Relaxed structures: amorphous SiO2/HfO2 with an oxide layer of 75% Ra and 25% Ca

Each slab has the added oxide between SiO2 below and HfO2 above. Learned potentials melted, quenched and relaxed it. DFT then relaxed only its middle, for up to 12 steps.

A slab (Ca2Hf24O104Ra6Si24), relaxed in r2SCAN:
160
Lattice="10.5 0 0 0 10.5 0 0 0 30" pbc="T T F"
O 5.884 4.93 5.475
O 6.747 2.186 5.561
O 7.482 9.965 5.627
O 4.007 6.961 5.76
O 6.456 7.503 5.773
O 4.28 2.982 5.924
O 2.395 1.121 6.043
O 2.08 8.963 5.968
Si 5.82 3.424 6.131
O 1.711 3.65 6.127
O 1.597 6.34 6.097
Si 5.43 6.338 6.203
Si 7.099 0.85 6.428
Si 2.645 7.499 6.449
Si 7.484 8.54 6.439
O 9.919 5.189 6.546
O 8.898 7.745 6.486
Si 2.865 2.581 6.564
Si 1.023 4.974 6.738
Si 1.762 10.338 6.798
O 0.201 0.15 7.127
O 5.765 0.5 7.327
O 8.332 1.097 7.447
Si 9.241 6.435 7.376
O 6.34 3.605 7.672
O 5.428 6.012 7.818
O 7.07 8.876 7.987
O 7.943 5.783 8.067
O 2.886 7.628 8.054
O 3.097 2.569 8.163
O 2.472 10.2 8.242
Si 9.657 0.679 8.258
O 1.308 4.886 8.34
Si 6.574 5.019 8.454
O 10.321 6.966 8.497
Si 6.027 9.979 8.578
Si 3.154 8.936 8.976
O 10.076 2.051 9.052
O 4.735 9.194 9.106
O 9.394 9.97 9.277
Si 0.614 5.877 9.423
Si 3.193 2.541 9.818
O 6.608 4.696 9.994
O 6.704 10.462 9.969
O 3.714 1.205 10.444
O 4.087 3.846 10.409
O 10.038 5.158 10.379
Si 0.22 2.151 10.542
O 1.664 2.861 10.464
O 1.661 6.521 10.474
O 2.586 8.874 10.509
Si 9.773 9.89 10.825
Si 5.535 4.214 11.086
O 0.008 8.512 11.137
O 0.267 0.634 11.179
Si 1.521 7.927 11.327
Si 6.842 9.81 11.448
O 9.654 2.92 11.513
O 6.467 8.225 11.653
O 8.456 9.956 11.789
O 6.17 2.993 11.914
Si 9.783 4.554 11.85
O 5.305 5.625 11.917
Ca 3.426 0.234 12.425
O 5.978 0.254 12.442
O 8.38 5.081 12.461
Si 5.767 7.072 12.633
O 1.758 7.726 12.853
O 0.34 4.539 13.046
Ra 2.777 5.361 13.041
Si 5.967 1.83 13.093
O 4.472 7.663 13.315
O 4.482 2.007 13.646
O 6.762 6.582 13.845
O 1.893 0.329 13.951
Ca 9.213 2.762 13.97
Si 8.214 5.788 13.974
O 7.172 1.913 14.135
Ra 10.02 9.289 14.25
O 9.344 6.857 14.29
O 8.216 4.589 15.052
O 10.409 1.67 15.494
Hf 1.686 0.806 15.798
Ra 5.041 3.759 15.822
Ra 4.74 8.128 15.901
Ra 0.303 5.612 16.113
O 3.262 5.842 16.441
O 2.27 9.378 16.361
O 3.054 2.006 16.521
O 8.606 9.555 16.46
Ra 8.255 1.985 17.127
O 9.447 4.315 17.965
O 6.649 0.088 18.116
O 1.227 0.563 18.115
O 6.657 4.139 18.072
O 9.207 7.187 18.121
O 6.633 7.269 18.067
Hf 7.952 8.963 18.118
O 4.028 3.839 18.209
O 1.38 7.269 18.178
O 1.554 3.94 18.277
Hf 2.402 9.183 18.337
Hf 2.861 5.634 18.447
Hf 2.813 2.171 18.578
Hf 8.035 5.585 18.609
O 3.906 7.809 18.59
O 3.802 0.09 18.737
O 9.527 2.109 19.521
O 9.401 9.385 19.487
Hf 5.575 0.516 19.736
Hf 5.456 3.84 19.709
Hf 0.071 3.896 19.677
Hf 0.068 7.32 19.72
Hf 0.087 0.51 19.813
Hf 5.46 7.292 19.762
O 4.275 5.62 19.901
O 4.271 2.168 19.965
O 9.405 5.609 20.137
O 1.497 2.151 20.234
O 6.723 2.159 20.202
O 1.451 5.695 20.183
O 6.755 5.659 20.233
O 1.405 9.129 20.166
O 6.427 9.088 20.214
O 0.283 0.406 21.87
O 5.535 0.403 21.872
O 0.28 3.893 21.88
O 5.53 3.893 21.874
O 0.282 7.392 21.87
O 5.533 7.393 21.867
O 2.808 0.396 22.061
O 8.058 0.399 22.068
O 2.804 3.892 22.074
O 8.056 3.896 22.077
O 2.804 7.39 22.058
O 8.055 7.397 22.065
Hf 1.692 9.143 22.347
Hf 1.688 2.143 22.36
Hf 6.94 2.147 22.362
Hf 1.688 5.64 22.359
Hf 6.94 5.645 22.357
Hf 6.943 9.147 22.355
Hf 4.273 7.39 23.447
Hf 4.274 0.393 23.451
Hf 9.527 0.397 23.455
Hf 4.275 3.891 23.457
Hf 9.524 3.895 23.463
Hf 9.524 7.396 23.452
O 0.316 2.143 23.834
O 5.564 2.145 23.831
O 0.314 5.648 23.831
O 5.564 5.644 23.823
O 0.316 9.147 23.814
O 5.563 9.144 23.819
O 3.124 2.139 23.886
O 8.376 2.146 23.891
O 3.126 5.646 23.883
O 8.374 5.651 23.885
O 3.125 9.141 23.872
O 8.377 9.146 23.883

A slab (Ca2Hf24O104Ra6Si24), relaxed in r2SCAN:
160
Lattice="10.5 0 0 0 10.5 0 0 0 30" pbc="T T F"
O 0.84 8.941 5.313
O 9.098 7.178 5.555
O 5.346 7.885 5.632
O 3.725 9.862 5.576
O 8.989 4.465 5.817
O 6.382 10.398 5.766
O 1.665 0.791 5.879
O 8.192 1.866 5.972
O 2.261 3.598 6.044
O 4.191 5.452 6.008
O 6.791 5.821 6.032
Si 2.143 9.735 6.017
Si 9.937 8.491 6.092
Si 5.168 9.394 6.199
O 8.937 9.77 6.181
Si 8.383 5.905 6.302
Si 5.375 6.476 6.43
Si 7.77 0.373 6.48
Si 1.586 2.216 6.642
Si 9.028 3.075 6.669
O 0.037 2.566 6.848
Si 2.922 4.879 6.836
O 1.899 6.135 7.075
O 2.336 8.826 7.378
O 10.449 7.977 7.546
O 5.347 9.317 7.828
O 8.534 5.994 7.927
Si 1.474 7.513 7.854
O 2.355 1.893 8.028
O 5.153 6.781 8.027
O 7.542 0.557 8.076
O 8.458 3.424 8.167
O 3.437 4.273 8.267
Si 5.214 8.133 8.943
Si 8.52 4.809 9.037
Si 2.932 2.97 9.081
O 1.335 7.102 9.437
Si 7.133 1.179 9.472
O 10.053 5.066 9.594
O 6.72 8.224 9.626
O 6.361 2.512 9.677
O 3.995 2.093 9.864
O 4.075 8.042 10.035
O 1.893 3.634 10.163
O 7.616 4.665 10.332
Si 0.035 6.46 10.28
O 9.201 7.394 10.355
Si 5.098 2.941 10.732
O 4.794 4.471 10.747
O 7.46 0.466 10.796
Si 7.696 7.794 10.877
Ca 3.186 5.889 11.096
O 2.785 9.725 11.322
O 1.342 1.393 11.351
Si 1.506 2.956 11.618
Si 4.037 8.761 11.579
O 0.8 6.109 11.684
O 6.846 6.651 11.655
O 5.389 9.637 11.737
Si 7.491 5.183 11.913
O 7.903 8.899 12.017
O 5.099 2.132 12.145
O 0.203 3.634 12.239
Si 6.881 10.143 12.187
Si 1.854 0.14 12.289
O 8.967 5.504 12.499
O 3.863 7.514 12.54
O 2.778 3.311 12.6
Si 0.007 5.154 12.864
O 6.692 4.341 12.96
O 0.71 9.901 13.025
O 2.977 0.834 13.34
Si 3.85 2.212 13.259
O 6.967 0.401 13.53
Ca 6.802 2.478 14.17
O 0.472 5.356 14.328
O 4.479 2.65 14.64
Ra 5.293 6.295 14.698
Ra 1.092 9.918 15.545
O 7.776 2.356 16.074
O 6.829 7.15 16.506
Ra 9.545 6.346 16.577
O 1.418 7.591 16.579
Ra 2.673 3.917 16.653
O 4.121 6.361 17.072
Ra 5.279 0.888 17.161
O 2.458 1.063 17.198
O 10.155 0.783 17.346
O 10.325 3.903 17.421
Hf 9.021 2.403 17.531
O 5.088 3.51 17.63
O 4.291 8.865 17.772
Hf 2.752 7.525 17.961
Hf 5.806 7.35 18.147
Hf 1.196 0.982 18.662
O 7.54 2.477 19.022
O 1.853 5.82 19.038
O 6.839 8.951 19.018
O 1.51 9.403 18.986
O 2.017 2.875 19.085
O 6.61 5.67 19.194
O 9.433 5.744 19.179
Hf 5.78 3.702 19.396
O 10.12 2.312 19.457
Hf 0.319 4.307 19.543
O 4.149 7.154 19.749
O 4.678 1.868 19.9
O 9.563 8.044 20.499
O 9.593 0.166 20.63
O 4.203 4.346 20.554
Hf 7.965 9.279 20.649
Ra 4.422 9.703 20.584
Hf 8.115 5.744 20.669
Hf 2.962 5.955 20.749
Hf 0.589 9.214 20.744
Hf 8.562 2.197 20.802
Hf 3.063 2.599 20.759
O 1.913 0.734 20.995
O 9.479 4.093 21.055
O 7.028 3.985 21.217
O 7.098 0.599 21.265
O 1.712 4.227 21.261
O 7.077 7.542 21.317
O 1.799 7.655 21.313
O 3.052 2.361 22.908
O 8.301 2.372 22.9
O 3.054 5.867 22.907
O 8.304 5.858 22.9
O 3.05 9.363 22.908
O 8.298 9.36 22.899
O 0.526 2.365 23.094
O 5.774 2.365 23.095
O 0.529 5.866 23.099
O 5.777 5.864 23.093
O 0.524 9.365 23.094
O 5.773 9.365 23.096
Hf 1.644 0.615 23.39
Hf 6.89 0.615 23.383
Hf 1.646 4.115 23.391
Hf 6.897 4.114 23.386
Hf 1.645 7.616 23.392
Hf 6.893 7.615 23.382
Hf 4.312 2.363 24.49
Hf 9.559 2.364 24.484
Hf 4.314 5.863 24.488
Hf 9.559 5.862 24.486
Hf 4.308 9.363 24.491
Hf 9.557 9.363 24.483
O 8.267 0.616 24.848
O 0.207 0.614 24.912
O 3.017 0.613 24.862
O 5.46 0.614 24.915
O 0.211 4.112 24.914
O 3.023 4.116 24.86
O 5.465 4.114 24.913
O 8.27 4.116 24.861
O 0.209 7.616 24.916
O 3.02 7.616 24.864
O 5.463 7.613 24.912
O 8.268 7.612 24.852

A slab (Ca2Hf24O104Ra6Si24), relaxed in r2SCAN:
160
Lattice="10.5 0 0 0 10.5 0 0 0 30" pbc="T T F"
O 9.739 0.756 5.308
O 1.187 9.284 5.438
O 9.006 8.667 5.636
O 8.738 3.546 5.735
O 8.251 6.157 5.719
Si 10.173 9.781 5.894
O 3.973 8.956 6.037
O 2.245 6.961 6.095
O 6.047 0.08 6.153
Si 9.345 2.083 6.218
O 5.645 2.652 6.244
O 3.972 4.904 6.244
O 6.487 8.022 6.306
Si 2.411 8.58 6.309
Si 8.047 7.609 6.433
Si 8.325 4.835 6.656
Si 5.438 9.182 6.712
O 3.032 2.526 6.762
O 0.265 2.458 6.885
Si 4.377 3.445 6.876
Si 6.451 1.424 6.956
Si 2.793 5.747 7.023
O 8.058 1.578 7.079
Si 1.647 2.975 7.517
O 1.712 4.614 7.495
O 6.914 4.845 7.503
O 10.213 9.863 7.515
O 9.506 5.06 7.769
O 2.159 9.079 7.845
O 8.411 7.379 8.042
O 3.34 6.514 8.335
O 4.755 3.789 8.436
O 0.404 7.352 8.438
O 5.422 9.258 8.355
O 5.941 1.275 8.489
Si 0.667 8.96 8.459
Si 9.608 6.411 8.667
O 1.731 2.239 8.946
Si 6.05 4.673 8.884
Si 5.673 10.441 9.43
O 5.473 5.926 9.677
O 6.953 3.74 9.847
Si 3.927 6.545 9.859
O 0.593 9.396 9.986
O 10.323 3.5 10.223
O 9.38 6.007 10.203
O 7.05 10.046 10.201
Si 1.062 2.483 10.424
O 4.56 0.432 10.464
Ca 4.369 2.598 10.553
O 3.018 5.364 10.608
O 3.94 7.862 10.672
Si 9.779 4.743 11.126
O 0.687 1.149 11.185
O 7.953 1.78 11.35
O 2.185 3.19 11.406
Si 7.274 3.255 11.384
Si 0.275 10.09 11.396
Si 7.705 0.149 11.564
O 9.208 10.03 11.723
Si 2.19 4.817 11.886
O 8.475 4.255 11.957
O 0.562 5.189 12.03
O 5.881 3.268 12.149
O 1.137 9.441 12.586
Ra 4.444 9.312 12.666
O 6.88 10.367 12.876
O 2.769 5.117 13.308
Si 0.944 9.288 14.262
O 3.292 1.105 14.63
Ra 8.432 1.541 14.562
O 0.133 7.96 14.616
Ra 4.977 4.19 14.672
Ca 0.943 5.692 14.736
O 0.461 0.276 14.764
O 2.525 9.098 14.772
O 0.094 3.172 15.189
Hf 1.596 1.934 15.557
Si 3.364 10.267 15.603
O 7.424 3.832 15.788
O 4.811 9.716 15.949
O 2.675 3.794 15.983
O 5.236 6.508 16.134
Ra 8.086 7.049 16.249
O 6.434 1.209 16.361
O 10.035 5.53 16.404
O 2.441 0.281 16.84
Hf 10.044 3.749 17.21
O 8.978 1.913 17.263
Hf 6.915 2.869 17.413
O 1.227 2.33 17.468
Si 5.122 6.697 17.709
Hf 5.828 10.324 17.655
O 4.896 3.269 17.809
Hf 2.947 3.874 17.932
O 4.891 8.253 18.259
O 3.885 5.744 18.431
O 6.491 6.086 18.382
O 7.526 9.388 18.385
O 8.331 4.118 18.494
O 0.254 10.181 18.521
O 0.934 4.596 18.589
O 4.163 0.205 18.788
Hf 1.934 0.751 18.841
O 7.015 1.358 18.919
Hf 9.079 0.725 18.983
O 2.565 2.61 19.558
O 10.385 2.01 19.825
Hf 7.671 5.328 19.945
O 8.412 7.13 19.986
Ra 0.448 7.838 20.021
Hf 4.154 9.121 20.214
O 2.949 7.561 20.28
Hf 0.72 3.722 20.408
Hf 7.36 8.758 20.396
Ra 5.107 2.213 20.502
Hf 4.141 6.051 20.507
O 5.578 7.538 20.678
O 8.948 10.015 20.725
O 2.427 10.246 20.657
O 9.509 4.799 20.867
O 2.422 4.928 20.935
O 5.875 4.865 20.861
O 5.841 10.107 20.909
O 0.591 8.788 22.549
O 4.111 8.79 22.546
O 0.576 3.538 22.55
O 4.101 3.538 22.553
O 7.589 3.536 22.556
O 7.601 8.787 22.551
O 0.592 0.816 22.741
O 4.096 0.817 22.739
O 7.595 0.817 22.748
O 0.593 6.064 22.748
O 4.099 6.065 22.749
O 7.595 6.066 22.754
Hf 2.344 4.957 23.033
Hf 5.846 4.952 23.042
Hf 9.341 4.951 23.039
Hf 2.345 10.207 23.026
Hf 5.847 10.203 23.03
Hf 9.343 10.202 23.032
Hf 0.588 2.289 24.133
Hf 4.093 2.288 24.134
Hf 7.591 2.289 24.141
Hf 0.597 7.541 24.134
Hf 4.102 7.543 24.134
Hf 7.599 7.543 24.141
O 2.335 3.588 24.5
O 5.84 3.586 24.519
O 9.334 3.586 24.517
O 2.352 8.841 24.497
O 5.852 8.839 24.509
O 9.347 8.838 24.511
O 2.342 1.148 24.551
O 5.838 1.143 24.557
O 9.344 1.143 24.559
O 2.348 6.401 24.557
O 5.846 6.397 24.566
O 9.35 6.396 24.563

A slab (Ca2Hf24O104Ra6Si24), relaxed in r2SCAN:
160
Lattice="10.5 0 0 0 10.5 0 0 0 30" pbc="T T F"
O 8.508 2.124 5.529
O 8 7.351 5.54
O 0.157 7.94 5.497
O 2.84 7.321 5.579
O 0.565 1.267 5.684
O 5.411 6.386 5.744
O 2.162 9.77 5.693
O 5.884 2.443 5.769
O 3.276 1.653 5.9
O 7.429 4.682 5.897
O 9.048 9.944 5.895
Si 1.643 8.293 6.076
Si 9.2 8.319 6.146
Si 9.534 1 6.162
Si 7.337 3.072 6.203
Si 6.974 6.236 6.216
Si 1.981 0.748 6.309
Si 3.934 6.487 6.438
Si 4.66 1.943 6.718
O 3.195 5.057 6.663
O 4.979 0.571 7.534
O 9.196 7.953 7.749
O 1.437 8.235 7.673
O 9.583 1.3 7.766
O 7.467 2.858 7.811
O 4.41 3.12 7.808
O 7.012 6.582 7.817
O 4.149 7.168 7.88
O 1.915 0.639 7.954
Si 3.121 4.091 7.951
O 1.792 3.168 8.083
O 7.395 0.229 8.381
Si 8.22 1.629 8.569
Si 5.835 0.018 8.787
Si 8.152 7.243 8.777
Si 1.863 1.843 9.046
O 5.476 9.031 9.183
O 2.917 4.962 9.295
Si 4.46 7.787 9.31
Si 1.603 8.254 9.26
O 9.007 5.967 9.451
O 3.113 8.566 9.756
O 3.17 2.07 9.925
O 0.585 9.299 9.945
O 1.3 6.85 9.956
O 7.715 8.17 9.957
O 5.548 1.089 10.07
O 0.739 1.419 10.111
O 8.518 1.957 10.104
O 4.952 6.639 10.35
Si 1.911 5.462 10.48
Si 4.543 2.204 10.739
O 4.984 3.775 10.783
Si 0.846 0.015 10.931
O 0.485 4.8 10.918
Si 9.443 5.502 10.925
O 8.394 4.273 11.361
Si 4.685 5.323 11.37
Si 8.67 2.699 11.511
O 2.325 10.414 11.622
O 3.028 5.452 11.689
O 9.283 6.539 12.121
O 10.291 0.086 12.16
O 4.106 1.78 12.276
O 10.103 2.643 12.281
Ra 7.047 8.127 12.257
O 7.624 2.035 12.574
O 5.678 5.562 12.584
Si 2.943 0.797 12.835
Si 0.014 1.368 13.17
O 1.599 1.486 13.545
Ca 7.161 4.356 13.837
Ca 0.223 6.387 13.872
O 3.572 10.374 14
Si 7.759 1.3 14.079
O 7.222 10.305 14.219
O 9.441 1.215 14.363
O 0.656 8.497 14.456
O 7.049 2.332 15.061
Hf 2.16 9.422 15.164
O 9.18 5.154 15.296
O 1.563 5.49 15.405
O 6.376 5.312 15.596
Ra 9.174 9.426 16.212
Ra 5.122 0.933 16.261
O 1.351 0.225 16.402
O 3.151 8.366 16.367
Ra 3.999 5.78 16.48
Hf 0.275 5.183 16.735
Hf 7.895 5.898 16.724
O 9.695 6.955 16.962
O 0.213 3.217 17.065
O 6.87 7.661 17.059
O 3.322 2.903 17.275
Hf 1.511 1.871 17.581
O 8.393 4.861 18.397
O 1.476 5.715 18.478
O 5.186 9.96 18.494
Hf 6.306 8.423 18.748
O 8.217 9.452 18.742
O 3.018 0.867 18.823
O 5.074 4.698 18.76
Ra 2.101 8.483 18.775
O 0.413 1.032 19.07
Hf 3.991 3.067 19.196
O 5.66 1.949 19.314
O 4.617 7.366 19.329
O 1.789 3.107 19.56
Ra 8.427 1.916 19.864
Hf 1.468 4.915 20.22
O 7.121 7.082 20.191
O 9.845 7.1 20.176
Hf 4.883 0.378 20.319
Hf 8.556 5.564 20.252
Hf 5.263 5.814 20.37
Hf 1.847 1.056 20.515
Hf 8.777 8.741 20.465
O 3.433 4.793 20.802
O 6.687 9.749 20.844
O 10.135 4.344 20.862
O 6.874 4.545 20.914
O 10.323 9.807 20.939
O 3.162 9.858 20.902
O 3.592 1.992 20.96
O 1.561 0.564 22.538
O 5.058 0.572 22.534
O 8.555 0.568 22.535
O 1.56 5.816 22.538
O 5.057 5.823 22.536
O 8.558 5.817 22.534
O 1.558 3.287 22.73
O 5.057 3.295 22.728
O 8.559 3.29 22.73
O 1.558 8.537 22.732
O 5.058 8.545 22.735
O 8.558 8.54 22.725
Hf 3.307 4.408 23.02
Hf 6.808 4.408 23.017
Hf 10.309 4.404 23.02
Hf 3.306 9.656 23.022
Hf 6.809 9.659 23.018
Hf 10.308 9.653 23.017
Hf 1.557 1.818 24.122
Hf 5.057 1.822 24.118
Hf 8.556 1.819 24.12
Hf 1.557 7.068 24.123
Hf 5.057 7.071 24.123
Hf 8.557 7.07 24.117
O 3.309 0.525 24.495
O 6.808 0.526 24.493
O 10.306 0.524 24.488
O 3.307 2.967 24.546
O 6.806 2.969 24.543
O 10.307 2.965 24.549
O 3.309 5.775 24.494
O 6.808 5.776 24.491
O 10.308 5.774 24.491
O 3.305 8.217 24.55
O 6.811 8.219 24.545
O 10.305 8.216 24.546

A slab (Ca2Hf24O104Ra6Si24), relaxed in r2SCAN:
160
Lattice="10.5 0 0 0 10.5 0 0 0 30" pbc="T T F"
O 2.934 7.616 5.22
O 2.021 5.082 5.373
O 2.283 10.496 5.588
O 10.009 3.853 5.738
O 4.697 5.555 5.778
Si 3.159 6.142 5.903
O 1.854 2.555 5.993
O 7.084 4.106 5.994
Si 2.674 8.983 6.101
Si 1.091 3.98 6.171
O 6.705 0.15 6.352
O 9.384 10.019 6.548
Si 2.622 1.268 6.571
O 4.266 1.364 6.559
Si 8.585 3.684 6.585
Si 6.032 5.204 6.668
O 4.204 9.258 6.679
O 8.49 2.088 6.928
O 6.965 6.523 6.921
O 1.292 8.655 6.933
Si 5.177 0.056 6.958
Si 8.154 0.487 7.079
O 9.471 7.399 7.151
Si 10.236 8.835 7.344
O 2.877 6.383 7.491
O 1.141 4.42 7.738
O 8.774 4.814 7.765
Si 8.352 6.4 7.784
O 2.164 1.002 8.131
O 5.543 4.683 8.141
O 5.476 10.496 8.521
Si 2.068 5.465 8.554
O 8.065 0.122 8.657
O 10.206 9.215 8.925
O 7.634 3.183 9.249
O 1.441 6.812 9.277
O 8.403 6.866 9.355
Si 6.278 4.111 9.522
Si 2.288 0.594 9.732
O 2.277 4.41 9.819
Si 9.075 10.125 9.765
O 1.804 9.553 10.067
Si 5.222 10.395 10.103
O 3.788 0.601 10.315
O 5.286 3.116 10.296
O 10.063 3.538 10.315
Si 8.715 2.645 10.38
Si 1.508 7.953 10.437
O 9.334 1.076 10.49
O 1.542 1.832 10.457
Si 1.198 3.433 10.714
O 6.582 5.244 10.662
Si 8.991 7.49 10.749
O 6.352 0.792 10.823
O 5.322 8.95 10.818
O 8.465 9.057 10.819
O 0.047 7.681 11.125
Si 6.051 2.241 11.483
O 2.614 7.533 11.506
O 7.681 2.734 11.673
O 8.478 6.507 11.944
Si 6.999 5.822 12.135
O 1.373 3.86 12.217
Si 5.622 8.627 12.419
O 6.016 7.037 12.49
O 5.132 2.277 12.733
Ca 3.499 3.914 12.901
Si 2.901 7.589 13.13
O 6.571 9.625 13.185
O 4.202 8.623 13.253
O 6.982 4.817 13.408
Ra 8.691 0.771 13.491
O 3.279 6.088 13.598
O 1.731 8.2 14.006
Ra 0.214 5.973 14.22
O 3.161 2.787 14.701
O 9.031 3.658 14.737
O 9.408 9.245 14.732
Ra 4.764 0.516 14.837
Si 7.406 3.909 14.794
O 6.723 2.456 14.947
Ra 5.015 6.544 15.666
O 0.575 1.688 15.948
O 7.046 4.78 16.11
Hf 8.56 8.578 16.277
Hf 2.434 2.966 16.426
O 0.874 4.34 16.415
Ra 1.321 9.619 16.351
Hf 9.905 3.039 16.516
O 9.59 7.009 16.623
O 6.59 8.602 16.559
O 3.719 8.49 16.928
O 3.12 1.165 17.027
O 4.021 4.231 17.021
Ca 6.095 2.871 17.239
O 8.228 2.385 17.564
O 8.503 10.103 17.608
O 5.467 0.692 18.084
Hf 6.66 9.57 18.388
Ra 8.702 5.454 18.587
O 0.231 0.159 18.715
O 10.356 2.921 18.687
O 2.343 6.422 18.674
O 2.59 2.988 18.801
O 5.001 6.463 18.849
Hf 3.576 8.07 18.783
Hf 3.861 4.739 18.941
Hf 3.628 1.105 18.998
Hf 9.069 1.164 18.96
O 2.67 9.846 19.247
O 7.449 7.746 19.255
O 5.417 3.59 19.483
O 5.301 9.019 19.877
O 7.556 0.131 20.022
O 0.45 8.196 20.187
Hf 1.1 3.141 20.281
Hf 1.37 6.505 20.469
Hf 6.055 7.121 20.5
Hf 0.87 10.121 20.504
O 0.072 4.948 20.644
O 2.188 1.373 20.71
O 2.691 4.7 20.65
O 4.774 1.199 20.815
O 3.296 7.629 20.848
O 9.997 1.39 20.875
O 7.893 4.175 20.937
Hf 6.127 3.451 21.453
O 5.252 5.415 21.614
Hf 6.109 10.395 21.593
O 7.638 6.705 21.932
O 7.006 1.727 22.153
O 5.617 8.069 22.259
O 2.09 9.877 22.257
O 1.725 3.233 22.383
O 1.944 6.493 22.397
O 10.101 9.852 22.381
Hf 3.301 1.241 22.519
Hf 8.94 4.921 22.637
O 9.986 6.711 22.635
Hf 8.907 1.098 22.671
O 4.349 3.059 22.672
Hf 3.244 4.854 22.697
Hf 3.532 8.278 22.706
O 9.595 3.017 22.876
O 4.528 10.201 22.944
Hf 8.603 8.22 23.042
O 7.6 10.014 23.04
O 7.031 4.433 23.416
Hf 6.157 6.297 23.495
O 4.162 6.444 23.757
Hf 0.908 9.95 23.97
Hf 0.732 3.066 24.076
Hf 0.847 6.604 24.096
O 2.12 1.282 24.182
O 2.201 8.329 24.336
O 10.116 1.101 24.364
O 2.113 4.708 24.405
O 10.137 4.891 24.417
O 7.433 7.424 24.447
O 10.174 8.361 24.521

A slab (Ca2Hf24O104Ra6Si24), relaxed in r2SCAN:
160
Lattice="10.5 0 0 0 10.5 0 0 0 30" pbc="T T F"
O 0.076 7.246 5.284
O 2.615 6.814 5.46
O 7.717 6.801 5.813
O 3.907 4.44 5.864
O 1.752 9.341 5.926
O 5.443 2.107 5.951
O 6.523 4.466 6.001
Si 1.427 7.761 6.035
O 3.986 0.092 6.11
O 5.176 6.732 6.102
Si 9.23 7.217 6.213
Si 3.738 6.014 6.292
O 6.92 10.473 6.296
Si 5.208 3.607 6.427
O 9.103 8.836 6.399
Si 5.449 0.635 6.63
Si 6.545 5.991 6.569
Si 2.524 10.424 6.857
O 1.488 1.186 7.083
Si 8.323 10.082 7.067
O 9.348 0.839 7.269
O 10.342 3.313 7.297
O 9.539 5.99 7.257
O 1.266 7.563 7.652
Si 0.108 1.765 7.778
O 3.376 6.123 7.877
O 5.057 3.62 8.044
Si 10.142 4.735 8.078
O 5.37 0.556 8.249
O 6.45 5.825 8.22
O 2.964 9.984 8.376
O 7.96 9.428 8.493
Si 2.001 6.512 8.648
O 1.083 5.178 8.688
Si 5.653 4.68 9.107
Si 4.172 0.146 9.255
O 9.161 4.203 9.293
O 0.286 1.988 9.358
O 8.123 1.49 9.557
Si 8.407 10.359 9.838
O 6.775 3.834 9.895
Si 8.187 3.077 10.011
O 2.574 7.154 9.994
O 4.239 1.563 10.149
O 9.981 10.011 10.074
O 4.505 4.655 10.249
O 2.377 3.275 10.334
O 4.083 9.5 10.458
Si 1.188 2.258 10.68
Si 3.922 3.154 10.795
Si 2.98 8.339 11.029
O 1.676 0.773 11.068
O 7.528 9.9 11.103
Si 0.504 10.129 11.381
O 1.515 8.852 11.458
O 8.363 3.047 11.607
O 0.419 2.857 11.94
O 4.297 2.961 12.314
O 3.728 7.726 12.321
Ca 4.797 0.802 12.441
Ra 7.202 5.967 12.571
Si 9.562 3.364 12.663
Si 7.407 9.619 12.732
O 10.19 10.403 12.68
O 5.799 9.195 12.774
O 9.63 4.915 12.935
O 7.287 0.633 13.423
O 8.161 8.391 13.367
Si 4.451 8.602 13.554
O 3.599 9.948 13.825
O 9.27 2.475 13.996
Si 8.137 1.433 14.633
O 4.86 7.624 14.735
Ra 0.936 9.959 14.926
O 7.57 5.507 14.979
Ra 0.346 5.46 15.234
O 7.085 2.425 15.418
O 8.829 0.342 15.549
Ra 7.369 7.999 16.077
Hf 7.406 4.202 16.379
O 1.944 7.601 16.368
Ca 3.903 6.511 16.515
Ra 3.772 2.559 16.562
O 9.924 8.015 16.571
O 2.445 4.795 16.948
O 9.22 4.714 17.008
O 5.684 5.003 17.005
O 1.805 0.765 17.386
Si 0.752 7.749 17.422
Ra 9.381 0.127 18.147
O 0.547 6.515 18.542
O 1 8.929 18.52
O 7.209 9.045 18.591
O 7.481 3.866 18.67
O 4.149 9.128 18.696
O 4.183 1.167 18.847
O 7.141 1.264 18.777
O 4.057 3.839 18.843
O 4.026 6.397 18.794
O 7.553 6.381 18.825
O 0.528 3.891 18.89
Hf 2.319 4.981 19.006
Hf 9.233 5.049 19.044
Hf 2.527 10.366 18.982
Hf 5.778 5.094 19.135
Hf 5.801 10.313 19.294
Hf 7.517 2.462 20.322
Hf 4.035 7.75 20.338
Hf 7.604 7.825 20.261
O 9.36 8.838 20.292
Hf 4.065 2.526 20.393
Hf 0.566 7.803 20.385
Hf 0.473 2.648 20.496
O 2.092 1.131 20.566
O 2.329 3.644 20.642
O 5.81 3.636 20.6
O 9.175 3.727 20.582
O 2.34 8.914 20.6
O 9.389 1.26 20.703
O 2.231 6.343 20.704
O 9.419 6.352 20.733
O 5.802 8.887 20.724
O 5.749 6.36 20.769
O 5.764 1.111 20.898
O 0.543 2.262 22.472
O 4.034 2.261 22.472
O 7.54 2.257 22.47
O 0.546 7.509 22.453
O 4.029 7.509 22.454
O 7.539 7.503 22.451
O 7.541 10.229 22.648
O 0.541 4.979 22.665
O 4.041 4.98 22.665
O 7.541 4.975 22.656
O 0.544 10.233 22.655
O 4.039 10.234 22.655
Hf 5.792 0.847 22.947
Hf 9.293 0.847 22.948
Hf 2.291 6.097 22.944
Hf 5.792 6.091 22.939
Hf 9.291 6.09 22.939
Hf 2.291 0.853 22.953
Hf 0.543 8.757 24.04
Hf 4.039 8.758 24.04
Hf 7.542 8.755 24.035
Hf 0.541 3.51 24.059
Hf 4.041 3.51 24.059
Hf 7.541 3.508 24.055
O 2.29 2.214 24.435
O 5.791 2.212 24.425
O 9.291 2.21 24.427
O 2.29 7.464 24.418
O 5.789 7.463 24.405
O 9.292 7.46 24.407
O 2.291 4.659 24.478
O 5.794 4.656 24.477
O 9.287 4.655 24.477
O 2.291 9.907 24.471
O 5.793 9.903 24.467
O 9.29 9.9 24.465
